Relaxed crystal structures

K4PbO4 (P-1), no spin, relaxed in PBE:
{"group": "P-1", "cell": {"a": 6.655, "b": 6.681, "c": 10.154, "alpha": 85.06, "beta": 70.37, "gamma": 67.96}, "sites": [["K", "2i", 0.2301, 0.2574, 0.0136], ["K", "2i", 0.2107, 0.7724, 0.1804], ["K", "2i", 0.0463, 0.234, 0.435], ["K", "2i", 0.5549, 0.7374, 0.3963], ["Pb", "2i", 0.6006, 0.2211, 0.2428], ["O", "2i", 0.7832, 0.3485, 0.0698], ["O", "2i", 0.4421, 0.0265, 0.1962], ["O", "2i", 0.7999, 0.0285, 0.3653], ["O", "2i", 0.3223, 0.4777, 0.3753]]}

K3BiO4 (Pmn21), relaxed in PBE:
{"group": "Pmn2_1", "cell": {"a": 8.3, "b": 7.165, "c": 6.461}, "sites": [["K", "4b", 0.2439, 0.3246, 0.986], ["K", "2a", 0.5, 0.8477, 0.9841], ["Bi", "2a", 0, 0.8232, -0.003], ["O", "4b", 0.202, 0.6895, 0.8989], ["O", "2a", 0, 0.0927, 0.9], ["O", "2a", 0.5, 0.1821, 0.8101]]}

K2PtO3 (C2/m), relaxed in PBE:
{"group": "C2/m", "cell": {"a": 5.817, "b": 10.076, "c": 6.32, "beta": 108.56}, "sites": [["Pt", "4g", 0, 0.3332, 0], ["K", "2a", 0, 0, 0], ["K", "2d", 0, 0.5, 0.5], ["K", "4h", 0, 0.1569, 0.5], ["O", "8j", 0.7449, 0.191, 0.8148], ["O", "4i", 0.6823, 0, 0.1834]]}

K3LiPt2O6 (C2/m), no spin, relaxed in PBE:
{"group": "C2/m", "cell": {"a": 5.582, "b": 9.679, "c": 6.11, "beta": 107.75}, "sites": [["Pt", "4g", 0, 0.3333, 0], ["Li", "2a", 0, 0, 0], ["K", "2d", 0, 0.5, 0.5], ["K", "4h", 0, 0.1609, 0.5], ["O", "8j", 0.7679, 0.1742, 0.8266], ["O", "4i", 0.7102, 0, 0.171]]}

K4PbO4 (I-4), no spin, relaxed in PBE:
{"group": "I-4", "cell": {"a": 7.655, "c": 7.886}, "sites": [["K", "8g", 0.1928, 0.3988, -0.0654], ["Pb", "2a", 0, 0, 0], ["O", "8g", 0.227, 0.1032, 0.1176]]}
